Relaxed structures from a DFT study of O on As's site at the As core of the 30° Shockley partial in GaAs (F-43m)

They can include metastable forms and reference structures, such as a clean host or a free molecule. Learned potentials proposed many of the starting structures, and made any amorphous part.

The defect in the dipole's cell (As287Ga288O, charge -1), relaxed in r2SCAN:
576
Lattice="21.4436 -19.6645 0.9696 20.3312 19.6645 -0.8532 0 0 16.0337" pbc="T T T"
As 12.499 9.403 -0.362
Ga 28.726 10.259 -0.29
As 17.182 6.121 -0.186
As 24.152 6.129 -0.153
Ga 19.505 6.936 -0.154
Ga 26.457 6.952 -0.207
As 19.489 9.391 -0.164
As 26.432 9.406 -0.21
Ga 14.831 10.213 -0.234
Ga 21.807 10.211 -0.158
As 14.859 12.675 -0.206
Ga 24.213 3.675 -0.1
As 21.817 12.665 -0.122
Ga 17.191 13.488 -0.132
Ga 24.13 13.493 -0.15
As 24.163 15.941 -0.071
As 17.258 15.944 -0.046
Ga 19.593 16.777 -0.019
As 12.757 -0.454 0.101
Ga 26.859 -2.859 0.235
Ga 12.942 -2.892 0.281
As 29.297 -6.942 0.402
Ga 10.692 -6.146 0.431
As 10.665 -3.706 0.437
As 31.644 -3.585 0.394
Ga 31.625 -6.069 0.495
As 8.395 -6.968 0.599
Ga 6.125 -2.858 0.748
Ga 34.002 -2.806 0.861
As 6.299 -0.413 0.87
Ga 4.021 0.408 0.922
As 41.237 -0.425 1.098
Ga 38.946 0.411 1.16
As 4.256 2.859 1.205
As 34.166 -0.362 1.28
Ga 6.64 3.591 1.275
As 6.664 6.08 1.363
Ga 34.49 3.755 1.503
As 34.525 6.199 1.532
Ga 8.99 6.914 1.558
Ga 11.33 10.248 1.616
As 11.419 2.794 1.705
As 32.19 2.999 1.673
As 13.687 6.125 1.724
Ga 29.907 7.012 1.668
As 29.889 9.453 1.689
As 9.418 -0.539 1.801
Ga 13.719 3.664 1.807
Ga 27.676 3.685 1.848
As 27.621 6.143 1.788
Ga 16.011 6.942 1.806
As 16.002 9.4 1.784
As 22.961 9.389 1.842
Ga 18.327 10.214 1.837
Ga 25.27 10.21 1.805
As 25.267 12.659 1.839
As 18.413 2.853 1.903
As 25.379 2.858 1.908
Ga 20.729 3.665 1.915
As 20.672 6.119 1.859
Ga 22.986 6.937 1.851
As 18.346 12.671 1.874
Ga 20.667 13.491 1.892
As 23.21 -0.421 2.042
As 30.042 -0.406 1.953
Ga 18.514 0.402 2.04
Ga 25.512 0.404 2.006
As 20.721 15.947 1.978
Ga 23.041 16.782 1.958
As 16.199 -0.414 2.063
Ga 11.599 0.349 2.116
As 18.739 -16.788 2.208
Ga 21.055 -15.963 2.176
As 21.038 -3.686 2.183
Ga 16.381 -2.862 2.202
Ga 23.35 -2.873 2.187
As 21.114 -13.506 2.252
Ga 16.5 -12.664 2.309
Ga 23.437 -12.693 2.263
As 16.501 -10.215 2.329
As 23.455 -10.234 2.289
Ga 18.811 -9.404 2.288
Ga 25.782 -9.426 2.334
As 18.787 -6.952 2.267
As 25.771 -6.966 2.306
Ga 14.142 -6.139 2.34
Ga 21.099 -6.139 2.254
As 14.091 -3.691 2.291
As 28.052 -3.68 2.283
Ga 30.373 -2.82 2.32
Ga 11.86 -9.385 2.443
As 11.831 -6.93 2.449
Ga 28.095 -6.138 2.377
Ga 32.171 0.658 2.376
As 30.453 -10.269 2.484
As 32.795 -6.937 2.535
Ga 9.519 -2.846 2.459
Ga 7.236 -6.178 2.626
As 7.256 -3.747 2.692
Ga 35.137 -6.15 2.756
As 35.194 -3.691 2.843
Ga 37.552 -2.889 2.937
As 2.886 -0.419 2.947
Ga 7.53 0.385 2.938
Ga 0.591 0.414 3.02
As 37.795 -0.434 3.146
Ga 35.512 0.372 3.244
As 7.787 2.824 3.327
As 35.619 2.863 3.458
Ga 33.374 7.013 3.55
Ga 10.156 3.584 3.619
As 10.165 6.072 3.602
Ga 31.083 3.854 3.687
As 31.048 6.27 3.675
Ga 12.49 6.931 3.7
As 12.496 9.407 3.651
Ga 28.735 10.231 3.719
As 14.922 2.848 3.845
As 28.839 2.866 3.839
As 17.187 6.124 3.826
Ga 26.461 6.951 3.799
As 19.489 9.392 3.844
As 26.431 9.401 3.797
Ga 14.828 10.221 3.776
As 14.85 12.685 3.806
As 21.907 2.851 3.929
Ga 17.241 3.668 3.893
Ga 24.211 3.669 3.906
As 24.155 6.124 3.852
Ga 19.508 6.937 3.858
Ga 21.806 10.21 3.851
As 21.816 12.665 3.887
Ga 17.183 13.491 3.881
Ga 24.129 13.487 3.859
As 24.172 15.943 3.939
As 19.734 -0.418 4.038
Ga 22.035 0.398 4.029
Ga 28.91 0.384 3.977
As 17.24 15.947 3.975
Ga 19.57 16.778 3.995
As 26.623 -0.421 4.054
Ga 15.041 0.399 4.079
As 22.202 -16.787 4.171
Ga 17.584 -15.962 4.229
Ga 24.537 -15.965 4.18
As 17.565 -3.686 4.2
As 24.53 -3.695 4.216
Ga 19.866 -2.868 4.175
As 12.733 -0.435 4.184
As 17.642 -13.503 4.296
As 24.597 -13.508 4.268
Ga 19.955 -12.685 4.263
Ga 26.937 -12.716 4.323
As 19.967 -10.228 4.289
As 26.96 -10.245 4.348
Ga 15.345 -9.404 4.343
Ga 22.286 -9.415 4.288
As 15.319 -6.958 4.326
As 22.266 -6.959 4.267
Ga 24.588 -6.15 4.293
Ga 17.623 -6.138 4.269
Ga 12.925 -2.878 4.297
Ga 26.847 -2.867 4.25
As 13.037 -10.212 4.415
As 29.301 -6.937 4.408
As 31.661 -3.582 4.399
Ga 29.289 -9.413 4.459
Ga 10.67 -6.124 4.48
Ga 31.631 -6.067 4.5
As 10.626 -3.662 4.49
As 8.387 -6.991 4.606
Ga 6.157 -2.906 4.733
Ga 34.044 -2.842 4.854
As 6.338 -0.444 4.905
Ga 32.257 0.655 4.861
Ga 4.051 0.417 4.968
As 41.176 -0.421 5.12
Ga 38.884 0.415 5.197
As 4.245 2.875 5.217
As 34.383 -0.426 5.275
Ga 6.592 3.692 5.29
As 6.646 6.147 5.385
Ga 34.511 3.764 5.481
As 34.53 6.208 5.536
As 32.228 2.982 5.636
Ga 8.99 6.93 5.564
Ga 11.33 10.258 5.626
As 11.381 2.783 5.717
As 13.675 6.111 5.734
Ga 29.901 7.008 5.708
As 29.889 9.443 5.712
Ga 13.715 3.645 5.813
Ga 27.666 3.684 5.826
As 27.614 6.14 5.797
Ga 16.005 6.934 5.813
As 15.997 9.394 5.791
Ga 18.324 10.207 5.845
Ga 25.269 10.199 5.814
As 30.241 -0.348 5.947
As 18.434 2.855 5.913
As 25.369 2.855 5.917
Ga 20.743 3.669 5.925
As 20.679 6.122 5.867
Ga 22.991 6.935 5.857
As 22.96 9.386 5.851
As 25.258 12.647 5.851
As 18.343 12.664 5.88
Ga 20.663 13.486 5.899
As 16.303 -0.423 6.048
Ga 18.588 0.404 6.035
Ga 25.47 0.4 6.041
As 20.714 15.941 5.979
Ga 23.029 16.779 5.958
As 23.177 -0.426 6.065
As 18.724 -16.785 6.219
Ga 21.043 -15.959 6.185
As 21.035 -3.688 6.195
Ga 16.408 -2.874 6.2
Ga 23.346 -2.877 6.199
Ga 11.62 0.373 6.245
As 21.109 -13.503 6.26
Ga 16.506 -12.664 6.315
Ga 23.432 -12.684 6.271
As 16.502 -10.215 6.34
As 23.455 -10.226 6.297
Ga 18.812 -9.405 6.298
Ga 25.785 -9.42 6.341
As 18.785 -6.952 6.279
As 25.779 -6.957 6.312
Ga 14.16 -6.161 6.338
Ga 21.097 -6.142 6.265
As 14.12 -3.713 6.27
As 28.074 -3.66 6.287
Ga 30.401 -2.782 6.318
Ga 11.876 -9.438 6.436
As 11.865 -7.002 6.425
Ga 28.106 -6.124 6.384
As 30.453 -10.257 6.494
As 32.793 -6.93 6.547
Ga 7.23 -6.211 6.634
Ga 9.526 -3.009 6.607
As 7.227 -3.775 6.719
Ga 35.134 -6.144 6.777
As 35.18 -3.684 6.88
As 2.849 -0.42 6.941
Ga 37.533 -2.873 6.96
Ga 0.571 0.419 7.008
Ga 7.333 0.429 6.984
As 9.509 -0.616 7.235
As 37.722 -0.413 7.203
Ga 35.422 0.45 7.333
As 7.756 2.849 7.308
As 35.603 2.911 7.478
Ga 10.149 3.595 7.639
As 10.155 6.078 7.609
Ga 33.371 7.002 7.567
Ga 31.084 3.733 7.675
As 31.068 6.186 7.678
Ga 12.487 6.931 7.708
As 12.495 9.406 7.657
Ga 28.724 10.226 7.729
As 14.943 2.849 7.848
As 28.81 2.887 7.839
As 17.193 6.131 7.832
Ga 26.455 6.938 7.811
As 26.426 9.388 7.807
Ga 14.83 10.215 7.784
As 14.857 12.677 7.813
Ga 28.993 0.442 7.911
As 21.908 2.849 7.944
Ga 17.254 3.678 7.896
Ga 24.213 3.67 7.918
As 24.149 6.122 7.865
Ga 19.513 6.94 7.865
As 19.489 9.394 7.854
Ga 21.805 10.208 7.86
As 21.808 12.661 7.896
Ga 17.19 13.489 7.888
Ga 24.118 13.479 7.868
As 24.14 15.931 7.945
As 26.691 -0.41 8.03
As 17.254 15.945 7.974
Ga 19.586 16.779 8.005
As 12.965 -0.461 8.133
As 19.718 -0.418 8.078
Ga 15.208 0.408 8.055
Ga 22.019 0.396 8.059
As 22.191 -16.784 8.179
Ga 17.587 -15.957 8.247
Ga 24.52 -15.956 8.191
As 17.564 -3.688 8.217
As 24.538 -3.691 8.223
Ga 19.866 -2.87 8.188
As 17.642 -13.499 8.309
As 24.59 -13.5 8.277
Ga 19.957 -12.685 8.276
As 19.971 -10.227 8.299
Ga 22.29 -9.414 8.301
As 15.315 -6.963 8.342
As 22.272 -6.958 8.277
Ga 17.62 -6.141 8.284
Ga 24.595 -6.149 8.302
Ga 12.989 -2.921 8.286
Ga 26.857 -2.859 8.251
Ga 26.923 -12.692 8.35
As 13.026 -10.213 8.445
As 26.954 -10.229 8.366
Ga 15.339 -9.412 8.355
As 29.296 -6.936 8.42
As 31.645 -3.583 8.412
Ga 29.288 -9.412 8.472
Ga 10.732 -6.301 8.475
Ga 31.625 -6.066 8.513
As 10.759 -3.895 8.474
As 8.395 -7.009 8.611
Ga 6.106 -2.906 8.742
Ga 34.003 -2.803 8.879
As 6.145 -0.436 8.915
Ga 3.91 0.435 8.999
As 41.234 -0.424 9.139
Ga 38.944 0.412 9.19
As 4.223 2.88 9.226
As 34.168 -0.36 9.295
Ga 6.584 3.677 9.301
As 6.64 6.135 9.398
Ga 34.491 3.755 9.523
As 34.525 6.198 9.554
Ga 8.985 6.92 9.58
Ga 11.329 10.25 9.636
As 11.421 2.801 9.705
As 32.19 3 9.691
As 13.686 6.126 9.738
Ga 29.907 7.006 9.69
As 29.89 9.445 9.714
As 9.583 -0.625 9.758
Ga 13.733 3.667 9.81
As 27.621 6.14 9.808
Ga 16.013 6.942 9.821
As 16.001 9.4 9.802
Ga 25.272 10.206 9.82
As 18.424 2.854 9.926
As 25.378 2.857 9.927
Ga 20.737 3.668 9.935
Ga 27.676 3.683 9.867
As 20.676 6.122 9.878
Ga 22.989 6.937 9.87
As 22.962 9.39 9.86
Ga 18.327 10.213 9.856
As 18.345 12.67 9.894
As 25.268 12.655 9.852
Ga 20.667 13.49 9.914
As 30.041 -0.405 9.97
Ga 25.512 0.403 10.025
As 20.72 15.946 9.998
Ga 23.039 16.78 9.981
As 16.263 -0.419 10.121
As 23.211 -0.422 10.065
Ga 11.767 0.381 10.066
Ga 18.561 0.404 10.081
As 18.736 -16.787 10.23
Ga 21.051 -15.961 10.203
As 21.04 -3.687 10.205
Ga 16.412 -2.87 10.22
Ga 23.353 -2.875 10.207
As 21.112 -13.504 10.274
Ga 16.501 -12.666 10.329
Ga 23.435 -12.691 10.29
As 23.453 -10.233 10.312
Ga 18.813 -9.406 10.307
As 18.789 -6.954 10.288
As 25.77 -6.966 10.329
Ga 21.101 -6.141 10.273
As 14.127 -3.713 10.298
As 28.05 -3.679 10.301
Ga 30.372 -2.819 10.337
As 16.502 -10.217 10.351
Ga 25.781 -9.426 10.364
Ga 14.158 -6.161 10.357
Ga 28.094 -6.137 10.397
Ga 9.567 -3.006 10.401
Ga 32.17 0.658 10.391
As 30.451 -10.264 10.504
Ga 11.874 -9.424 10.483
As 11.858 -6.981 10.509
As 32.794 -6.936 10.554
Ga 7.241 -6.196 10.628
As 7.262 -3.76 10.684
Ga 35.136 -6.15 10.776
Ga 7.511 0.378 10.802
As 35.192 -3.691 10.862
Ga 37.549 -2.889 10.958
As 2.882 -0.424 11.03
Ga 0.587 0.414 11.075
As 37.79 -0.435 11.17
Ga 35.509 0.371 11.264
As 7.798 2.802 11.279
As 35.618 2.861 11.478
Ga 10.159 3.562 11.64
As 10.162 6.054 11.613
Ga 33.377 7.006 11.58
Ga 31.083 3.854 11.706
As 31.049 6.27 11.697
Ga 12.486 6.917 11.718
As 12.494 9.396 11.668
Ga 28.738 10.246 11.739
As 17.184 6.12 11.841
Ga 26.464 6.958 11.818
As 26.436 9.411 11.816
Ga 14.824 10.214 11.795
As 14.848 12.679 11.824
As 14.912 2.843 11.857
As 21.911 2.853 11.95
As 28.84 2.866 11.858
Ga 17.238 3.665 11.91
Ga 24.214 3.673 11.925
As 24.158 6.129 11.871
Ga 19.507 6.937 11.875
As 19.491 9.392 11.862
Ga 21.81 10.214 11.869
As 21.827 12.669 11.904
Ga 17.182 13.487 11.901
Ga 24.143 13.495 11.876
As 24.198 15.949 11.946
Ga 28.91 0.384 11.995
As 17.24 15.943 11.994
Ga 19.572 16.774 12.017
As 19.746 -0.417 12.083
As 26.624 -0.421 12.073
Ga 15.029 0.4 12.096
Ga 22.045 0.401 12.059
As 22.202 -16.787 12.199
Ga 24.539 -15.968 12.221
As 17.57 -3.688 12.23
As 24.53 -3.695 12.237
Ga 19.871 -2.869 12.199
As 12.704 -0.447 12.188
Ga 17.583 -15.962 12.251
As 17.642 -13.503 12.317
As 24.596 -13.511 12.298
Ga 19.954 -12.685 12.285
As 19.967 -10.228 12.31
Ga 22.285 -9.415 12.311
As 22.267 -6.959 12.288
Ga 17.628 -6.139 12.292
Ga 24.588 -6.15 12.315
Ga 12.947 -2.885 12.276
Ga 26.847 -2.867 12.27
Ga 26.937 -12.723 12.381
As 26.96 -10.251 12.383
Ga 15.348 -9.404 12.367
As 15.324 -6.957 12.355
As 29.299 -6.939 12.427
As 31.659 -3.583 12.417
As 13.043 -10.22 12.459
Ga 29.288 -9.415 12.483
Ga 10.67 -6.107 12.503
Ga 31.63 -6.068 12.519
As 10.641 -3.625 12.494
As 8.389 -6.969 12.625
Ga 6.185 -2.888 12.733
Ga 34.041 -2.843 12.872
As 6.54 -0.457 12.919
Ga 32.254 0.653 12.877
Ga 4.189 0.393 13.004
As 41.165 -0.426 13.154
Ga 38.876 0.415 13.223
As 4.288 2.854 13.237
As 34.378 -0.428 13.293
Ga 6.663 3.584 13.336
As 6.673 6.072 13.416
Ga 34.511 3.761 13.502
As 34.533 6.203 13.561
Ga 8.996 6.913 13.583
Ga 11.329 10.25 13.643
As 11.311 2.674 13.732
As 32.228 2.98 13.654
As 13.65 6.062 13.748
Ga 29.902 7.02 13.727
As 29.889 9.458 13.732
Ga 13.665 3.575 13.827
Ga 27.668 3.69 13.844
As 27.617 6.147 13.816
Ga 15.984 6.906 13.828
As 15.988 9.374 13.807
Ga 25.289 10.237 13.831
As 18.426 2.857 13.931
As 25.372 2.858 13.935
Ga 20.74 3.672 13.942
As 20.683 6.128 13.885
Ga 22.997 6.949 13.875
As 22.976 9.406 13.868
Ga 18.317 10.197 13.862
As 18.344 12.657 13.896
As 25.3 12.697 13.867
Ga 20.667 13.483 13.915
As 30.241 -0.349 13.964
As 20.729 15.939 13.993
Ga 23.052 16.774 13.972
As 16.256 -0.42 14.08
As 23.184 -0.423 14.09
Ga 18.556 0.406 14.06
Ga 25.476 0.403 14.062
As 18.725 -16.786 14.24
Ga 21.046 -15.961 14.211
As 21.035 -3.687 14.219
Ga 16.389 -2.871 14.219
Ga 23.346 -2.874 14.22
Ga 11.326 0.188 14.189
As 21.108 -13.504 14.282
Ga 16.505 -12.662 14.336
Ga 23.432 -12.687 14.298
As 23.456 -10.229 14.318
Ga 18.812 -9.403 14.318
As 18.785 -6.951 14.302
As 25.779 -6.958 14.334
Ga 21.097 -6.14 14.285
As 14.096 -3.691 14.295
As 28.075 -3.661 14.305
Ga 30.4 -2.784 14.336
As 16.503 -10.212 14.363
Ga 25.785 -9.421 14.368
Ga 14.153 -6.138 14.356
Ga 28.106 -6.125 14.403
O 9.599 -0.707 14.432
As 30.454 -10.27 14.51
Ga 11.869 -9.406 14.463
As 11.851 -6.959 14.459
Ga 9.559 -2.666 14.535
As 32.791 -6.936 14.563
Ga 7.278 -6.116 14.655
As 7.296 -3.65 14.738
Ga 35.131 -6.148 14.794
As 35.178 -3.688 14.896
As 2.895 -0.428 14.933
Ga 37.531 -2.877 14.976
Ga 7.896 0.167 15.029
Ga 0.607 0.417 15.012
As 37.711 -0.416 15.221
As 7.889 2.694 15.337
Ga 35.415 0.448 15.351
As 35.603 2.907 15.497
As 10.173 6.077 15.624
Ga 33.369 7.011 15.582
Ga 10.183 3.6 15.671
Ga 31.084 3.736 15.691
As 31.068 6.19 15.693
Ga 12.495 6.928 15.724
Ga 28.997 0.443 15.928
As 14.91 2.841 15.866
As 28.812 2.889 15.855
Ga 17.231 3.667 15.91
As 26.696 -0.409 16.048
Ga 15.046 0.394 16.041
As 21.907 2.852 15.959
As 19.706 -0.416 16.091
Ga 22.01 0.399 16.074
As 22.213 -16.787 16.193
Ga 24.552 -15.973 16.21
As 17.548 -3.682 16.237
As 24.54 -3.688 16.241
Ga 19.853 -2.868 16.205
Ga 17.585 -15.957 16.264
As 17.642 -13.499 16.326
As 24.602 -13.514 16.291
Ga 19.955 -12.684 16.294
As 19.971 -10.227 16.317
Ga 22.289 -9.413 16.318
As 22.273 -6.957 16.294
Ga 17.613 -6.134 16.301
Ga 24.594 -6.145 16.319
Ga 26.943 -12.725 16.365
As 26.961 -10.253 16.38
Ga 15.335 -9.399 16.373
As 15.305 -6.948 16.361
As 13.023 -10.202 16.459
Ga 29.289 -9.419 16.486
